Relaxed crystal structures

NaLuSe2 (R-3m), relaxed in HSE06:
{"group": "R-3m", "cell": {"a": 4.063, "c": 20.861}, "sites": [["Na", "3a", 0, 0, 0], ["Lu", "3b", 0, 0, 0.5], ["Se", "6c", 0, 0, 0.2421]]}

AgLuTe2 (P3m1), relaxed in HSE06:
{"group": "P3m1", "cell": {"a": 4.411, "c": 7.432}, "sites": [["Lu", "1a", 0, 0, 0], ["Te", "1b", "1/3", "2/3", 0.214], ["Te", "1c", "2/3", "1/3", 0.7613], ["Ag", "1b", "1/3", "2/3", 0.5835]]}

Lu2CS (R-3m), relaxed in HSE06:
{"group": "R-3m", "cell": {"a": 3.617, "c": 18.613}, "sites": [["S", "3a", 0, 0, 0], ["C", "3b", 0, 0, 0.5], ["Lu", "6c", 0, 0, 0.236]]}
